Relaxed surfaces of Nb2GaC (P63/mmc)

Miller indices refer to the conventional cell with roughly a = 3.1 Å, c = 13.6 Å. A slab's termination, or an adsorbate's site, needn't be the most stable one. Unless it was free, the lattice is the bulk crystal's, which may come from another functional.

A (0001) slab (2 C, 2 Ga and 4 Nb atoms), relaxed in RPBE with the first 3 atoms held:
8
Lattice="3.1636 0 0 -1.5818 2.7397 0 0 0 26.2861" pbc="T T F"
Ga 1.582 0.913 12.037
Nb 0 1.826 14.249
C 0 0 15.466
Nb 1.582 0.913 7.434
C 0 0 8.576
Nb 0 1.826 9.811
Nb 1.582 0.913 16.683
Ga 0 1.826 18.919

A (0001) slab with H added as an adsorbate (6 C, 6 Ga, 1 H and 12 Nb atoms), relaxed in RPBE with the first 15 atoms held:
25
Lattice="0 5.4795 0 -4.7454 2.7397 0 0 0 26.2861" pbc="T T F"
Ga -3.164 1.826 6.117
Ga 0 1.826 6.117
Ga -1.582 4.566 6.117
Nb -1.582 0.913 8.353
Nb -3.164 3.653 8.353
Nb 0 3.653 8.353
C 0 0 9.57
C -1.582 2.74 9.57
C -3.164 5.479 9.57
Nb -3.164 1.826 10.787
Nb 0 1.826 10.787
Nb -1.582 4.566 10.787
Ga -1.582 0.913 12.999
Ga -3.164 3.653 12.999
Ga 0 3.653 12.999
Nb -3.162 1.826 15.196
Nb -4.744 4.565 15.228
Nb -1.58 4.566 15.228
C -4.725 2.728 16.441
C -1.599 2.728 16.441
C -3.162 5.5 16.441
Nb -1.582 0.913 17.612
Nb -3.162 3.651 17.611
Nb -4.743 6.392 17.611
H -3.165 1.827 18.63

A (0001) slab with H added as an adsorbate (6 C, 6 Ga, 1 H and 12 Nb atoms), relaxed in RPBE with the first 15 atoms held:
25
Lattice="0 5.4795 0 -4.7454 2.7397 0 0 0 26.2861" pbc="T T F"
Ga -3.164 1.826 6.117
Ga 0 1.826 6.117
Ga -1.582 4.566 6.117
Nb -1.582 0.913 8.353
Nb -3.164 3.653 8.353
Nb 0 3.653 8.353
C 0 0 9.57
C -1.582 2.74 9.57
C -3.164 5.479 9.57
Nb -3.164 1.826 10.787
Nb 0 1.826 10.787
Nb -1.582 4.566 10.787
Ga -1.582 0.913 12.999
Ga -3.164 3.653 12.999
Ga 0 3.653 12.999
Nb -3.154 1.821 15.214
Nb 0 1.837 15.214
Nb -1.591 4.561 15.214
C 0 0 16.371
C -1.582 2.74 16.477
C -3.164 5.479 16.477
Nb -1.535 0.886 17.62
Nb -3.21 3.626 17.62
Nb 0 3.707 17.62
H 0 0 18.788
